Relaxed structures: Rb5RhSeO2

In Rb5RhSeO2, every Se atom was replaced by S or Te. Each began in the structure of Rb5RhSeO2, and the atoms and the lattice relaxed within its symmetry.

Rb5RhSeO2 (P4/mmm), spin-polarized, relaxed in PBEsol (VASP):
{"group": "P4/mmm", "cell": {"a": 5.564, "c": 9.173}, "sites": [["O", "2g", 0, 0, 0.2967], ["Rb", "1a", 0, 0, 0], ["Rb", "4i", 0, 0.5, 0.2646], ["Rh", "1b", 0, 0, 0.5], ["Se", "1c", 0.5, 0.5, 0]]}

Rb5RhSeO2 (P4/mmm), spin-polarized, relaxed in LDA (GPAW):
{"group": "P4/mmm", "cell": {"a": 5.44, "c": 9.025}, "sites": [["O", "2g", 0, 0, 0.296], ["Rb", "1a", 0, 0, 0], ["Rb", "4i", 0, 0.5, 0.2625], ["Rh", "1b", 0, 0, 0.5], ["Se", "1c", 0.5, 0.5, 0]]}

Rb5RhSeO2 (P4/mmm), spin-polarized, relaxed in BEEF-vdW (VASP):
{"group": "P4/mmm", "cell": {"a": 5.741, "c": 9.433}, "sites": [["O", "2g", 0, 0, 0.2981], ["Rb", "1a", 0, 0, 0], ["Rb", "4i", 0, 0.5, 0.2655], ["Rh", "1b", 0, 0, 0.5], ["Se", "1c", 0.5, 0.5, 0]]}

Rb5RhSO2 (P4/mmm), spin-polarized, relaxed in PBEsol (VASP):
{"group": "P4/mmm", "cell": {"a": 5.513, "c": 9.121}, "sites": [["O", "2g", 0, 0, 0.2956], ["Rb", "1a", 0, 0, 0], ["Rb", "4i", 0, 0.5, 0.2592], ["Rh", "1b", 0, 0, 0.5], ["S", "1c", 0.5, 0.5, 0]]}

Rb5RhTeO2 (P4/mmm), spin-polarized, relaxed in PBEsol (VASP):
{"group": "P4/mmm", "cell": {"a": 5.656, "c": 9.281}, "sites": [["O", "2g", 0, 0, 0.2989], ["Rb", "1a", 0, 0, 0], ["Rb", "4i", 0, 0.5, 0.274], ["Rh", "1b", 0, 0, 0.5], ["Te", "1c", 0.5, 0.5, 0]]}

Rb5RhTeO2 (P4/mmm), spin-polarized, relaxed in LDA (GPAW):
{"group": "P4/mmm", "cell": {"a": 5.531, "c": 9.123}, "sites": [["O", "2g", 0, 0, 0.2979], ["Rb", "1a", 0, 0, 0], ["Rb", "4i", 0, 0.5, 0.2727], ["Rh", "1b", 0, 0, 0.5], ["Te", "1c", 0.5, 0.5, 0]]}

Rb5RhTeO2 (P4/mmm), spin-polarized, relaxed in BEEF-vdW (VASP):
{"group": "P4/mmm", "cell": {"a": 5.838, "c": 9.558}, "sites": [["O", "2g", 0, 0, 0.3007], ["Rb", "1a", 0, 0, 0], ["Rb", "4i", 0, 0.5, 0.2744], ["Rh", "1b", 0, 0, 0.5], ["Te", "1c", 0.5, 0.5, 0]]}

Rb5RhTeO2 (P4/mmm), held on the lattice of Rb5RhSeO2, spin-polarized, relaxed in r2SCAN (VASP):
{"group": "P4/mmm", "cell": {"a": 5.604, "c": 9.279}, "sites": [["O", "2g", 0, 0, 0.2978], ["Rb", "1a", 0, 0, 0], ["Rb", "4i", 0, 0.5, 0.2722], ["Rh", "1b", 0, 0, 0.5], ["Te", "1c", 0.5, 0.5, 0]]}

Rb5RhTeO2 (P4/mmm), held on the lattice of Rb5RhSeO2, spin-polarized, relaxed in PBEsol (VASP):
{"group": "P4/mmm", "cell": {"a": 5.564, "c": 9.173}, "sites": [["O", "2g", 0, 0, 0.2971], ["Rb", "1a", 0, 0, 0], ["Rb", "4i", 0, 0.5, 0.2734], ["Rh", "1b", 0, 0, 0.5], ["Te", "1c", 0.5, 0.5, 0]]}
